Relaxed structures: Fm-3m Ar(111) on Fd-3m C(111)

4 cells of Ar(111) on 9 of C(111), with [1-10] along [10-1]; the film is strained by +3.1% and +3.1% in the plane and −2.5% along its normal. The learned potential PET-MAD placed the film on the substrate, for up to three pairs of terminations. DFT then relaxed up to 6 Å on each side of the interface, with the rest of the substrate held and the rest of the film rigid, and the same atoms of each slab alone.

The interface (Ar28C126H9), relaxed in r2SCAN+rVV10:
163
Lattice="7.5494 0 0 -3.7747 6.5379 0 0 0 50.4" pbc="T T F"
H 1.26 0.726 7.5
H 3.776 0.726 7.5
H 6.293 0.726 7.5
H 0.002 2.905 7.5
H 2.518 2.905 7.5
H 5.035 2.905 7.5
H -1.257 5.085 7.5
H 1.26 5.085 7.5
H 3.776 5.085 7.5
C 1.259 0.726 8.6
C 3.775 0.726 8.6
C 6.292 0.726 8.6
C 0 2.905 8.6
C 2.517 2.905 8.6
C 5.033 2.905 8.6
C -1.258 5.085 8.6
C 1.259 5.085 8.6
C 3.775 5.085 8.6
C 0.001 1.452 9.084
C 2.517 1.452 9.084
C 5.034 1.452 9.084
C -1.258 3.631 9.084
C 1.259 3.631 9.084
C 3.775 3.631 9.084
C -2.516 5.811 9.084
C 0.001 5.811 9.084
C 2.517 5.811 9.084
C 0 1.452 10.626
C 2.517 1.452 10.626
C 5.033 1.452 10.626
C -1.258 3.632 10.626
C 1.258 3.632 10.626
C 3.775 3.632 10.626
C -2.516 5.811 10.626
C 0 5.811 10.626
C 2.517 5.811 10.626
C 0 0 11.138
C 2.517 0 11.138
C 5.033 0 11.138
C -1.258 2.179 11.138
C 1.259 2.179 11.138
C 3.775 2.179 11.138
C -2.516 4.358 11.138
C 0 4.358 11.138
C 2.517 4.358 11.138
C 0 0 12.676
C 2.517 0 12.676
C 5.033 0 12.676
C -1.258 2.179 12.676
C 1.258 2.179 12.676
C 3.775 2.179 12.676
C -2.517 4.359 12.676
C 0 4.359 12.676
C 2.516 4.359 12.676
C 1.258 0.726 13.189
C 3.775 0.726 13.189
C 6.291 0.726 13.189
C 0 2.906 13.189
C 2.516 2.906 13.189
C 5.033 2.906 13.189
C -1.258 5.085 13.189
C 1.258 5.085 13.189
C 3.775 5.085 13.189
C 1.258 0.726 14.73
C 3.775 0.726 14.73
C 6.291 0.726 14.73
C 0 2.906 14.73
C 2.516 2.906 14.73
C 5.033 2.906 14.73
C -1.258 5.085 14.73
C 1.258 5.085 14.73
C 3.775 5.085 14.73
C 0 1.453 15.244
C 2.517 1.453 15.244
C 5.033 1.453 15.244
C -1.258 3.632 15.244
C 1.258 3.632 15.244
C 3.775 3.632 15.244
C -2.517 5.811 15.244
C 0 5.811 15.244
C 2.517 5.811 15.244
C 0 1.453 16.785
C 2.517 1.453 16.785
C 5.033 1.453 16.785
C -1.258 3.632 16.785
C 1.258 3.632 16.785
C 3.775 3.632 16.785
C -2.517 5.811 16.785
C 0 5.811 16.785
C 2.517 5.811 16.785
C 0 0 17.299
C 2.517 0 17.299
C 5.033 0 17.299
C -1.258 2.179 17.299
C 1.258 2.179 17.299
C 3.775 2.179 17.299
C -2.517 4.359 17.299
C 0 4.359 17.299
C 2.516 4.359 17.299
C 3.77 2.179 18.848
C -1.26 6.534 18.849
C 5.029 0 18.851
C 1.255 2.179 18.852
C 6.291 2.177 18.853
C -0.004 4.357 18.853
C 2.513 4.359 18.865
C 5.033 4.352 18.863
C -3.773 6.535 18.867
C 1.261 0.73 19.34
C 3.771 0.727 19.317
C 6.288 0.727 19.34
C -0.002 2.905 19.342
C 2.51 2.903 19.337
C 5.033 2.898 19.338
C -1.258 5.082 19.341
C 1.249 5.084 19.34
C 3.776 5.08 19.357
C 1.254 0.724 21.031
C 3.778 0.725 20.982
C 6.293 0.723 21.031
C 0.004 2.904 21
C 2.516 2.905 21.023
C 5.032 2.91 21.021
C -1.26 5.081 21.024
C 1.261 5.084 21.029
C 3.776 5.085 21.076
C -0.001 1.449 21.311
C 2.522 1.447 21.256
C 5.031 1.452 21.261
C -1.258 3.63 21.305
C 1.264 3.633 21.308
C 3.772 3.629 21.313
C -2.512 5.812 21.322
C -0.001 5.815 21.265
C 2.516 5.811 21.325
Ar 1.858 1.747 24.226
Ar 5.759 1.755 24.219
Ar 0.028 4.916 24.211
Ar 3.804 4.987 24.321
Ar 2.896 0.092 27.343
Ar 6.673 0.114 27.382
Ar 1.024 3.374 27.365
Ar 4.8 3.356 27.383
Ar -0.877 2.267 30.379
Ar 2.898 2.267 30.379
Ar -2.764 5.536 30.379
Ar 1.01 5.536 30.379
Ar 1.01 1.177 33.294
Ar 4.785 1.177 33.294
Ar -0.877 4.446 33.294
Ar 2.898 4.446 33.294
Ar 2.898 0.087 36.208
Ar 6.672 0.087 36.208
Ar 1.01 3.356 36.208
Ar 4.785 3.356 36.208
Ar -0.914 2.249 39.279
Ar 2.861 2.249 39.279
Ar -2.801 5.518 39.279
Ar 0.974 5.518 39.279
Ar 0.98 1.163 42.3
Ar 4.755 1.163 42.3
Ar -0.907 4.432 42.3
Ar 2.867 4.432 42.3

The slab of Fd-3m C(111) alone (C126H9), relaxed in r2SCAN+rVV10:
135
Lattice="7.5494 0 0 -3.7747 6.5379 0 0 0 28" pbc="T T F"
H 1.26 0.726 7.021
H 3.776 0.726 7.021
H 6.293 0.726 7.021
H 0.002 2.905 7.021
H 2.518 2.905 7.021
H 5.035 2.905 7.021
H -1.257 5.085 7.021
H 1.26 5.085 7.021
H 3.776 5.085 7.021
C 1.259 0.726 8.121
C 3.775 0.726 8.121
C 6.292 0.726 8.121
C 0 2.905 8.121
C 2.517 2.905 8.121
C 5.033 2.905 8.121
C -1.258 5.085 8.121
C 1.259 5.085 8.121
C 3.775 5.085 8.121
C 0.001 1.452 8.605
C 2.517 1.452 8.605
C 5.034 1.452 8.605
C -1.258 3.631 8.605
C 1.259 3.631 8.605
C 3.775 3.631 8.605
C -2.516 5.811 8.605
C 0.001 5.811 8.605
C 2.517 5.811 8.605
C 0 1.452 10.147
C 2.517 1.452 10.147
C 5.033 1.452 10.147
C -1.258 3.632 10.147
C 1.258 3.632 10.147
C 3.775 3.632 10.147
C -2.516 5.811 10.147
C 0 5.811 10.147
C 2.517 5.811 10.147
C 0 0 10.659
C 2.517 0 10.659
C 5.033 0 10.659
C -1.258 2.179 10.659
C 1.259 2.179 10.659
C 3.775 2.179 10.659
C -2.516 4.358 10.659
C 0 4.358 10.659
C 2.517 4.358 10.659
C 0 0 12.197
C 2.517 0 12.197
C 5.033 0 12.197
C -1.258 2.179 12.197
C 1.258 2.179 12.197
C 3.775 2.179 12.197
C -2.517 4.359 12.197
C 0 4.359 12.197
C 2.516 4.359 12.197
C 1.258 0.726 12.711
C 3.775 0.726 12.711
C 6.291 0.726 12.711
C 0 2.906 12.711
C 2.516 2.906 12.711
C 5.033 2.906 12.711
C -1.258 5.085 12.711
C 1.258 5.085 12.711
C 3.775 5.085 12.711
C 1.258 0.726 14.252
C 3.775 0.726 14.252
C 6.291 0.726 14.252
C 0 2.906 14.252
C 2.516 2.906 14.252
C 5.033 2.906 14.252
C -1.258 5.085 14.252
C 1.258 5.085 14.252
C 3.775 5.085 14.252
C 0 1.453 14.765
C 2.517 1.453 14.765
C 5.033 1.453 14.765
C -1.258 3.632 14.765
C 1.258 3.632 14.765
C 3.775 3.632 14.765
C -2.517 5.811 14.765
C 0 5.811 14.765
C 2.517 5.811 14.765
C 0 1.453 16.306
C 2.517 1.453 16.306
C 5.033 1.453 16.306
C -1.258 3.632 16.306
C 1.258 3.632 16.306
C 3.775 3.632 16.306
C -2.517 5.811 16.306
C 0 5.811 16.306
C 2.517 5.811 16.306
C 0 0 16.82
C 2.517 0 16.82
C 5.033 0 16.82
C -1.258 2.179 16.82
C 1.258 2.179 16.82
C 3.775 2.179 16.82
C -2.517 4.359 16.82
C 0 4.359 16.82
C 2.516 4.359 16.82
C 5.04 0.002 18.377
C -1.254 2.179 18.377
C 1.266 2.18 18.377
C 3.783 2.176 18.376
C -2.51 4.361 18.377
C 0.007 4.358 18.376
C 2.52 4.358 18.377
C -3.769 6.537 18.376
C -1.255 6.536 18.376
C 1.262 0.727 18.859
C 3.779 0.723 18.86
C 6.298 0.727 18.86
C 0.006 2.904 18.858
C 2.526 2.905 18.859
C 5.038 2.907 18.859
C -1.25 5.084 18.86
C 1.263 5.087 18.86
C 3.778 5.084 18.859
C 1.253 0.727 20.543
C 3.768 0.729 20.546
C 6.284 0.729 20.543
C -0.006 2.906 20.543
C 2.51 2.908 20.543
C 5.03 2.908 20.544
C -1.264 5.088 20.543
C 1.253 5.086 20.545
C 3.767 5.085 20.544
C -0.005 1.452 20.81
C 2.51 1.456 20.811
C 5.026 1.455 20.811
C -1.262 3.636 20.811
C 1.251 3.633 20.811
C 3.77 3.632 20.811
C -2.524 5.812 20.81
C -0.006 5.813 20.811
C 2.51 5.814 20.811

The strained slab of Fm-3m Ar(111) alone (Ar28), relaxed in r2SCAN+rVV10:
28
Lattice="7.5494 0 0 -3.7747 6.5379 0 0 0 32" pbc="T T F"
Ar -1.213 2.209 6.962
Ar 2.556 2.203 6.966
Ar -3.118 5.469 6.966
Ar 0.668 5.472 6.957
Ar 2.571 0.033 9.977
Ar 6.356 0.033 9.974
Ar 0.694 3.3 9.974
Ar 4.466 3.302 9.977
Ar -0.774 2.248 13.122
Ar 3.001 2.248 13.122
Ar -2.661 5.517 13.122
Ar 1.114 5.517 13.122
Ar 1.114 1.159 16.037
Ar 4.888 1.159 16.037
Ar -0.774 4.428 16.037
Ar 3.001 4.428 16.037
Ar 3.001 0.069 18.951
Ar 6.776 0.069 18.951
Ar 1.114 3.338 18.951
Ar 4.888 3.338 18.951
Ar -0.811 2.231 22.022
Ar 2.964 2.231 22.022
Ar -2.698 5.5 22.022
Ar 1.077 5.5 22.022
Ar 1.083 1.145 25.043
Ar 4.858 1.145 25.043
Ar -0.804 4.414 25.043
Ar 2.97 4.414 25.043
